Relaxed structures from a DFT study of SiMe3(OMe) adsorbed on diamond(100)-(2×1), with one H on each dimer atom

They can include metastable forms and reference structures, such as a clean host or a free molecule. Learned potentials proposed many of the starting structures, and made any amorphous part.

A slab (C132H44OSi), relaxed in r2SCAN+rVV10 with the first 64 atoms held:
178
Lattice="10.0616 0 0 0 10.0616 0 0 0 29" pbc="T T F"
H 0 0.053 5.001
H 2.515 0.054 5
H 5.031 0.055 5
H 7.546 0.054 5
H 0 2.539 5.028
H 2.516 2.54 5.028
H 5.031 2.541 5.029
H 7.546 2.54 5.028
H 0 5.085 5
H 2.516 5.085 5
H 5.031 5.085 5.001
H 7.546 5.085 5
H 0 7.57 5.028
H 2.517 7.57 5.029
H 5.031 7.57 5.028
H 7.545 7.57 5.029
C 0 0.473 6.012
C 2.515 0.473 6.011
C 5.031 0.474 6.012
C 7.546 0.473 6.011
C 0 2.096 6.029
C 2.515 2.097 6.029
C 5.031 2.097 6.03
C 7.546 2.097 6.029
C 0 5.504 6.012
C 2.515 5.504 6.012
C 5.031 5.504 6.012
C 7.546 5.504 6.012
C 0 7.127 6.03
C 2.516 7.127 6.03
C 5.031 7.127 6.029
C 7.546 7.127 6.03
C 1.258 0.11 6.818
C 3.773 0.11 6.818
C 6.288 0.11 6.818
C 8.804 0.11 6.818
C 1.258 2.446 6.843
C 3.773 2.446 6.844
C 6.289 2.446 6.844
C 8.804 2.446 6.843
C 1.258 5.141 6.818
C 3.773 5.141 6.819
C 6.288 5.141 6.819
C 8.804 5.141 6.818
C 1.258 7.477 6.843
C 3.774 7.477 6.843
C 6.288 7.477 6.843
C 8.804 7.477 6.843
C 1.258 3.808 7.638
C 3.773 3.808 7.638
C 6.289 3.808 7.638
C 8.804 3.808 7.638
C 1.258 8.839 7.638
C 3.773 8.839 7.638
C 6.288 8.839 7.638
C 8.804 8.839 7.638
C 1.258 1.258 7.823
C 3.773 1.258 7.823
C 6.288 1.258 7.823
C 8.804 1.258 7.823
C 1.258 6.289 7.823
C 3.773 6.289 7.824
C 6.288 6.289 7.824
C 8.804 6.289 7.823
C 0 3.808 8.563
C 2.515 3.809 8.563
C 5.031 3.809 8.563
C 7.546 3.809 8.563
C 0 8.839 8.563
C 2.515 8.839 8.563
C 5.031 8.839 8.563
C 7.546 8.839 8.563
C 0 1.261 8.675
C 2.515 1.261 8.675
C 5.031 1.261 8.675
C 7.546 1.261 8.675
C 0 6.292 8.675
C 2.515 6.292 8.675
C 5.031 6.292 8.675
C 7.546 6.292 8.675
C 0 2.556 9.457
C 2.515 2.556 9.457
C 5.031 2.556 9.456
C 7.546 2.556 9.456
C 0 7.586 9.456
C 2.515 7.587 9.457
C 5.031 7.587 9.457
C 7.546 7.587 9.457
C 0 0.009 9.568
C 2.515 0.008 9.568
C 5.031 0.008 9.568
C 7.546 0.008 9.568
C 0 5.039 9.569
C 2.515 5.039 9.569
C 5.031 5.039 9.569
C 7.546 5.039 9.569
C 1.258 2.558 10.308
C 3.773 2.558 10.307
C 6.289 2.558 10.308
C 8.804 2.558 10.308
C 1.257 7.589 10.308
C 3.773 7.589 10.308
C 6.288 7.589 10.309
C 8.804 7.589 10.308
C 1.258 0.009 10.494
C 3.773 0.009 10.493
C 6.289 0.009 10.493
C 8.804 0.009 10.494
C 1.258 5.04 10.494
C 3.773 5.04 10.495
C 6.288 5.04 10.495
C 8.804 5.04 10.494
C 1.258 1.371 11.29
C 3.774 1.371 11.287
C 6.288 1.371 11.288
C 8.804 1.371 11.289
C 1.258 3.707 11.313
C 3.773 3.706 11.313
C 6.288 3.706 11.313
C 8.804 3.707 11.313
C 1.257 6.402 11.289
C 3.773 6.402 11.29
C 6.288 6.402 11.29
C 8.803 6.402 11.289
C 1.257 8.738 11.312
C 3.774 8.738 11.312
C 6.288 8.738 11.313
C 8.803 8.738 11.313
C 0 1.721 12.103
C 2.517 1.72 12.103
C 5.031 1.718 12.102
C 7.545 1.72 12.102
C 0 3.344 12.12
C 2.516 3.343 12.119
C 5.031 3.342 12.119
C 7.546 3.343 12.12
C 0 6.753 12.102
C 2.515 6.753 12.102
C 5.031 6.754 12.104
C 7.546 6.753 12.103
C -0.001 8.375 12.118
C 2.515 8.377 12.117
C 5.031 8.378 12.121
C 7.546 8.376 12.12
H 2.523 1.277 13.104
H 5.028 1.265 13.097
H 7.544 1.278 13.104
H 10.059 1.282 13.105
H 0 3.763 13.131
H 2.515 3.766 13.13
H 5.031 3.764 13.13
H 7.546 3.763 13.131
H 0 6.312 13.105
H 2.514 6.311 13.105
H 5.031 6.312 13.107
H 7.546 6.312 13.105
H 2.518 8.802 13.124
H 5.031 8.804 13.13
H 7.545 8.796 13.131
H 10.057 8.793 13.13
H 1.29 9.962 14.665
H 3.545 7.753 14.861
H 3.562 2.438 15.073
H 5.318 2.268 15.225
O 4.277 0.534 15.519
C 4.361 1.942 15.637
C 1.421 0.122 15.726
H 1.229 1.189 15.867
C 3.525 7.935 15.937
H 4.503 7.662 16.338
H 0.648 9.638 16.275
Si 3.128 9.711 16.319
H 2.781 7.264 16.375
H 4.307 2.267 16.683
C 3.243 10.031 18.156
H 2.965 0.993 18.416
H 4.255 9.852 18.527
H 2.568 9.366 18.701

A slab (C132H44OSi), relaxed in r2SCAN+rVV10 with the first 64 atoms held:
178
Lattice="10.0616 0 0 0 10.0616 0 0 0 29" pbc="T T F"
H 0 0.053 5.001
H 2.515 0.054 5
H 5.031 0.055 5
H 7.546 0.054 5
H 0 2.539 5.028
H 2.516 2.54 5.028
H 5.031 2.541 5.029
H 7.546 2.54 5.028
H 0 5.085 5
H 2.516 5.085 5
H 5.031 5.085 5.001
H 7.546 5.085 5
H 0 7.57 5.028
H 2.517 7.57 5.029
H 5.031 7.57 5.028
H 7.545 7.57 5.029
C 0 0.473 6.012
C 2.515 0.473 6.011
C 5.031 0.474 6.012
C 7.546 0.473 6.011
C 0 2.096 6.029
C 2.515 2.097 6.029
C 5.031 2.097 6.03
C 7.546 2.097 6.029
C 0 5.504 6.012
C 2.515 5.504 6.012
C 5.031 5.504 6.012
C 7.546 5.504 6.012
C 0 7.127 6.03
C 2.516 7.127 6.03
C 5.031 7.127 6.029
C 7.546 7.127 6.03
C 1.258 0.11 6.818
C 3.773 0.11 6.818
C 6.288 0.11 6.818
C 8.804 0.11 6.818
C 1.258 2.446 6.843
C 3.773 2.446 6.844
C 6.289 2.446 6.844
C 8.804 2.446 6.843
C 1.258 5.141 6.818
C 3.773 5.141 6.819
C 6.288 5.141 6.819
C 8.804 5.141 6.818
C 1.258 7.477 6.843
C 3.774 7.477 6.843
C 6.288 7.477 6.843
C 8.804 7.477 6.843
C 1.258 3.808 7.638
C 3.773 3.808 7.638
C 6.289 3.808 7.638
C 8.804 3.808 7.638
C 1.258 8.839 7.638
C 3.773 8.839 7.638
C 6.288 8.839 7.638
C 8.804 8.839 7.638
C 1.258 1.258 7.823
C 3.773 1.258 7.823
C 6.288 1.258 7.823
C 8.804 1.258 7.823
C 1.258 6.289 7.823
C 3.773 6.289 7.824
C 6.288 6.289 7.824
C 8.804 6.289 7.823
C 0 3.809 8.563
C 2.515 3.809 8.564
C 5.031 3.808 8.563
C 7.546 3.809 8.563
C 0 8.839 8.563
C 2.515 8.839 8.563
C 5.031 8.839 8.563
C 7.546 8.839 8.563
C 0 1.261 8.675
C 2.515 1.261 8.675
C 5.031 1.261 8.675
C 7.546 1.261 8.675
C 0 6.292 8.675
C 2.515 6.292 8.675
C 5.031 6.292 8.676
C 7.546 6.292 8.675
C 0 2.556 9.456
C 2.515 2.556 9.457
C 5.031 2.556 9.457
C 7.546 2.556 9.456
C 0 7.587 9.457
C 2.515 7.587 9.457
C 5.031 7.587 9.457
C 7.546 7.587 9.457
C 0 0.008 9.568
C 2.515 0.008 9.568
C 5.031 0.008 9.568
C 7.546 0.008 9.568
C 0 5.039 9.569
C 2.515 5.039 9.569
C 5.031 5.039 9.569
C 7.546 5.039 9.569
C 1.258 2.558 10.308
C 3.773 2.558 10.308
C 6.289 2.558 10.308
C 8.804 2.558 10.308
C 1.257 7.589 10.308
C 3.773 7.59 10.308
C 6.289 7.589 10.308
C 8.804 7.589 10.308
C 1.258 0.009 10.494
C 3.773 0.009 10.493
C 6.289 0.009 10.493
C 8.804 0.009 10.494
C 1.258 5.04 10.495
C 3.773 5.04 10.495
C 6.288 5.04 10.495
C 8.804 5.04 10.495
C 1.258 1.371 11.289
C 3.773 1.371 11.288
C 6.289 1.37 11.288
C 8.805 1.371 11.288
C 1.258 3.706 11.313
C 3.773 3.706 11.314
C 6.289 3.706 11.313
C 8.804 3.707 11.313
C 1.258 6.402 11.289
C 3.773 6.402 11.29
C 6.288 6.402 11.29
C 8.804 6.402 11.29
C 1.258 8.738 11.313
C 3.773 8.738 11.312
C 6.288 8.738 11.312
C 8.804 8.738 11.313
C 0 1.72 12.102
C 2.515 1.719 12.103
C 5.031 1.719 12.101
C 7.547 1.721 12.1
C 0 3.343 12.12
C 2.515 3.342 12.12
C 5.031 3.343 12.12
C 7.546 3.343 12.119
C 0 6.753 12.103
C 2.515 6.753 12.102
C 5.031 6.754 12.103
C 7.546 6.753 12.103
C 0 8.376 12.12
C 2.515 8.378 12.121
C 5.031 8.378 12.119
C 7.546 8.376 12.12
H 0 1.278 13.104
H 2.516 1.27 13.102
H 5.027 1.27 13.1
H 7.551 1.278 13.102
H 0.001 3.763 13.131
H 2.513 3.763 13.131
H 5.033 3.766 13.13
H 7.546 3.762 13.131
H 0.001 6.311 13.105
H 2.512 6.305 13.101
H 5.032 6.311 13.105
H 7.546 6.311 13.105
H 0.002 8.796 13.131
H 2.517 8.806 13.128
H 5.028 8.806 13.126
H 7.545 8.796 13.131
H 3.864 2.46 14.799
H 3.438 7.546 14.86
H 6.477 0.846 15.055
O 3.695 9.496 15.409
H 5.06 7.918 15.461
C 3.992 8.124 15.6
C 3.593 2.207 15.826
H 2.504 2.143 15.879
C 6.227 0.64 16.099
Si 4.378 0.608 16.359
H 6.693 9.751 16.373
H 3.915 3.03 16.469
H 3.696 7.786 16.599
H 6.694 1.417 16.711
C 4.011 0.254 18.156
H 2.936 0.175 18.333
H 4.476 9.386 18.492
H 4.395 1.055 18.794

A slab (C132H44OSi), relaxed in r2SCAN+rVV10 with the first 64 atoms held:
178
Lattice="10.0616 0 0 0 10.0616 0 0 0 29" pbc="T T F"
H 0 0.053 5.001
H 2.515 0.054 5
H 5.031 0.055 5
H 7.546 0.054 5
H 0 2.539 5.028
H 2.516 2.54 5.028
H 5.031 2.541 5.029
H 7.546 2.54 5.028
H 0 5.085 5
H 2.516 5.085 5
H 5.031 5.085 5.001
H 7.546 5.085 5
H 0 7.57 5.028
H 2.517 7.57 5.029
H 5.031 7.57 5.028
H 7.545 7.57 5.029
C 0 0.473 6.012
C 2.515 0.473 6.011
C 5.031 0.474 6.012
C 7.546 0.473 6.011
C 0 2.096 6.029
C 2.515 2.097 6.029
C 5.031 2.097 6.03
C 7.546 2.097 6.029
C 0 5.504 6.012
C 2.515 5.504 6.012
C 5.031 5.504 6.012
C 7.546 5.504 6.012
C 0 7.127 6.03
C 2.516 7.127 6.03
C 5.031 7.127 6.029
C 7.546 7.127 6.03
C 1.258 0.11 6.818
C 3.773 0.11 6.818
C 6.288 0.11 6.818
C 8.804 0.11 6.818
C 1.258 2.446 6.843
C 3.773 2.446 6.844
C 6.289 2.446 6.844
C 8.804 2.446 6.843
C 1.258 5.141 6.818
C 3.773 5.141 6.819
C 6.288 5.141 6.819
C 8.804 5.141 6.818
C 1.258 7.477 6.843
C 3.774 7.477 6.843
C 6.288 7.477 6.843
C 8.804 7.477 6.843
C 1.258 3.808 7.638
C 3.773 3.808 7.638
C 6.289 3.808 7.638
C 8.804 3.808 7.638
C 1.258 8.839 7.638
C 3.773 8.839 7.638
C 6.288 8.839 7.638
C 8.804 8.839 7.638
C 1.258 1.258 7.823
C 3.773 1.258 7.823
C 6.288 1.258 7.823
C 8.804 1.258 7.823
C 1.258 6.289 7.823
C 3.773 6.289 7.824
C 6.288 6.289 7.824
C 8.804 6.289 7.823
C 0 3.808 8.563
C 2.515 3.808 8.563
C 5.031 3.808 8.563
C 7.547 3.809 8.563
C 0 8.839 8.563
C 2.515 8.839 8.563
C 5.03 8.84 8.563
C 7.546 8.839 8.563
C 0 1.261 8.675
C 2.515 1.261 8.675
C 5.03 1.261 8.675
C 7.546 1.261 8.675
C 0 6.292 8.675
C 2.515 6.292 8.675
C 5.03 6.292 8.675
C 7.546 6.292 8.675
C 0 2.556 9.457
C 2.516 2.556 9.457
C 5.031 2.556 9.457
C 7.546 2.556 9.457
C 0 7.586 9.457
C 2.515 7.587 9.457
C 5.031 7.587 9.456
C 7.546 7.586 9.456
C 0 0.008 9.569
C 2.516 0.008 9.569
C 5.031 0.009 9.569
C 7.546 0.008 9.568
C 0 5.039 9.569
C 2.515 5.039 9.569
C 5.031 5.039 9.569
C 7.546 5.039 9.569
C 1.258 2.558 10.308
C 3.773 2.558 10.309
C 6.289 2.558 10.308
C 8.804 2.558 10.308
C 1.258 7.589 10.308
C 3.773 7.589 10.308
C 6.289 7.589 10.307
C 8.804 7.589 10.309
C 1.258 0.009 10.494
C 3.773 0.009 10.494
C 6.288 0.009 10.493
C 8.804 0.009 10.494
C 1.258 5.04 10.494
C 3.773 5.039 10.494
C 6.289 5.039 10.494
C 8.804 5.04 10.495
C 1.258 1.371 11.289
C 3.774 1.371 11.29
C 6.289 1.372 11.288
C 8.803 1.371 11.29
C 1.258 3.707 11.313
C 3.773 3.707 11.313
C 6.289 3.707 11.313
C 8.803 3.707 11.313
C 1.258 6.402 11.289
C 3.773 6.402 11.288
C 6.289 6.402 11.288
C 8.803 6.402 11.29
C 1.258 8.738 11.313
C 3.773 8.738 11.313
C 6.289 8.737 11.311
C 8.803 8.738 11.313
C 0.001 1.722 12.101
C 2.515 1.721 12.103
C 5.032 1.721 12.103
C 7.545 1.72 12.104
C 0 3.344 12.119
C 2.516 3.344 12.119
C 5.031 3.343 12.12
C 7.546 3.343 12.12
C 0 6.753 12.103
C 2.516 6.752 12.102
C 5.031 6.752 12.1
C 7.545 6.753 12.103
C 0 8.376 12.119
C 2.515 8.375 12.119
C 5.032 8.375 12.118
C 7.545 8.376 12.12
H 0.005 1.281 13.103
H 2.514 1.282 13.106
H 5.043 1.282 13.105
H 7.532 1.28 13.105
H 0 3.763 13.131
H 2.516 3.763 13.131
H 5.032 3.762 13.132
H 7.545 3.762 13.132
H 0 6.311 13.105
H 2.517 6.311 13.105
H 5.029 6.304 13.1
H 7.545 6.311 13.105
H 0.001 8.796 13.131
H 2.512 8.793 13.131
H 5.04 8.799 13.126
H 7.535 8.801 13.128
H 3.86 9.983 14.702
H 8.819 0.372 14.82
H 5.561 7.394 15.024
O 6.867 0.125 15.366
H 8.45 8.831 15.478
C 8.238 9.902 15.576
C 4.088 0.208 15.731
H 4.135 1.299 15.77
C 5.674 7.657 16.079
Si 5.684 9.509 16.308
H 6.596 7.194 16.441
H 3.254 9.945 16.358
H 8.57 0.176 16.565
H 4.844 7.2 16.626
C 5.998 9.916 18.105
H 6.06 0.934 18.261
H 6.926 9.47 18.468
H 5.189 9.535 18.734

A slab (C132H44OSi), relaxed in r2SCAN+rVV10 with the first 64 atoms held:
178
Lattice="10.0616 0 0 0 10.0616 0 0 0 29" pbc="T T F"
H 0 0.053 5.001
H 2.515 0.054 5
H 5.031 0.055 5
H 7.546 0.054 5
H 0 2.539 5.028
H 2.516 2.54 5.028
H 5.031 2.541 5.029
H 7.546 2.54 5.028
H 0 5.085 5
H 2.516 5.085 5
H 5.031 5.085 5.001
H 7.546 5.085 5
H 0 7.57 5.028
H 2.517 7.57 5.029
H 5.031 7.57 5.028
H 7.545 7.57 5.029
C 0 0.473 6.012
C 2.515 0.473 6.011
C 5.031 0.474 6.012
C 7.546 0.473 6.011
C 0 2.096 6.029
C 2.515 2.097 6.029
C 5.031 2.097 6.03
C 7.546 2.097 6.029
C 0 5.504 6.012
C 2.515 5.504 6.012
C 5.031 5.504 6.012
C 7.546 5.504 6.012
C 0 7.127 6.03
C 2.516 7.127 6.03
C 5.031 7.127 6.029
C 7.546 7.127 6.03
C 1.258 0.11 6.818
C 3.773 0.11 6.818
C 6.288 0.11 6.818
C 8.804 0.11 6.818
C 1.258 2.446 6.843
C 3.773 2.446 6.844
C 6.289 2.446 6.844
C 8.804 2.446 6.843
C 1.258 5.141 6.818
C 3.773 5.141 6.819
C 6.288 5.141 6.819
C 8.804 5.141 6.818
C 1.258 7.477 6.843
C 3.774 7.477 6.843
C 6.288 7.477 6.843
C 8.804 7.477 6.843
C 1.258 3.808 7.638
C 3.773 3.808 7.638
C 6.289 3.808 7.638
C 8.804 3.808 7.638
C 1.258 8.839 7.638
C 3.773 8.839 7.638
C 6.288 8.839 7.638
C 8.804 8.839 7.638
C 1.258 1.258 7.823
C 3.773 1.258 7.823
C 6.288 1.258 7.823
C 8.804 1.258 7.823
C 1.258 6.289 7.823
C 3.773 6.289 7.824
C 6.288 6.289 7.824
C 8.804 6.289 7.823
C 0 3.808 8.563
C 2.515 3.808 8.563
C 5.031 3.808 8.563
C 7.546 3.808 8.563
C 0 8.84 8.563
C 2.515 8.839 8.563
C 5.03 8.84 8.563
C 7.546 8.839 8.563
C 0 1.261 8.675
C 2.515 1.261 8.675
C 5.03 1.261 8.675
C 7.546 1.261 8.675
C 0 6.292 8.675
C 2.515 6.292 8.675
C 5.03 6.292 8.675
C 7.546 6.292 8.675
C 0 2.556 9.457
C 2.515 2.556 9.457
C 5.031 2.555 9.457
C 7.546 2.555 9.456
C 0 7.587 9.456
C 2.515 7.587 9.457
C 5.03 7.587 9.457
C 7.546 7.587 9.456
C 0 0.009 9.569
C 2.515 0.009 9.569
C 5.031 0.009 9.569
C 7.546 0.009 9.569
C 0 5.039 9.569
C 2.515 5.039 9.569
C 5.031 5.039 9.569
C 7.546 5.039 9.568
C 1.258 2.558 10.308
C 3.773 2.559 10.308
C 6.289 2.558 10.307
C 8.804 2.558 10.309
C 1.258 7.589 10.308
C 3.773 7.589 10.308
C 6.288 7.589 10.308
C 8.804 7.589 10.307
C 1.258 0.009 10.495
C 3.773 0.009 10.495
C 6.288 0.009 10.495
C 8.804 0.009 10.494
C 1.258 5.04 10.494
C 3.773 5.04 10.494
C 6.289 5.039 10.493
C 8.804 5.039 10.494
C 1.258 1.371 11.29
C 3.773 1.372 11.29
C 6.288 1.371 11.29
C 8.803 1.371 11.29
C 1.257 3.707 11.313
C 3.774 3.707 11.313
C 6.289 3.706 11.311
C 8.803 3.707 11.314
C 1.258 6.401 11.289
C 3.773 6.401 11.289
C 6.288 6.402 11.287
C 8.804 6.402 11.288
C 1.258 8.738 11.313
C 3.773 8.738 11.314
C 6.288 8.738 11.313
C 8.804 8.738 11.312
C 0 1.722 12.103
C 2.516 1.722 12.103
C 5.031 1.723 12.103
C 7.546 1.722 12.103
C 0 3.345 12.12
C 2.515 3.345 12.119
C 5.032 3.346 12.119
C 7.545 3.345 12.12
C 0 6.752 12.102
C 2.515 6.752 12.102
C 5.031 6.751 12.103
C 7.546 6.752 12.1
C 0 8.375 12.119
C 2.515 8.375 12.12
C 5.031 8.374 12.12
C 7.547 8.375 12.118
H -0.001 1.281 13.105
H 2.516 1.282 13.106
H 5.032 1.284 13.106
H 7.545 1.283 13.106
H 0.001 3.764 13.132
H 2.513 3.768 13.129
H 5.046 3.768 13.127
H 7.535 3.76 13.133
H 0.002 6.311 13.104
H 2.515 6.309 13.104
H 5.035 6.303 13.103
H 7.542 6.305 13.098
H 2.516 8.794 13.131
H 5.03 8.796 13.131
H 7.549 8.798 13.128
H 10.06 8.794 13.131
H 8.582 5.241 14.763
H 6.449 7.539 14.792
H 3.928 3.606 15.167
H 3.829 5.376 15.167
O 5.714 4.546 15.476
C 4.309 4.511 15.643
C 8.423 5.138 15.839
C 6.28 7.357 15.855
H 8.641 4.102 16.108
H 5.236 7.598 16.071
Si 6.684 5.593 16.316
H 9.15 5.778 16.344
H 6.9 8.062 16.417
H 4.023 4.49 16.701
C 6.427 5.364 18.153
H 6.572 4.322 18.447
H 5.427 5.667 18.471
H 7.141 5.97 18.716
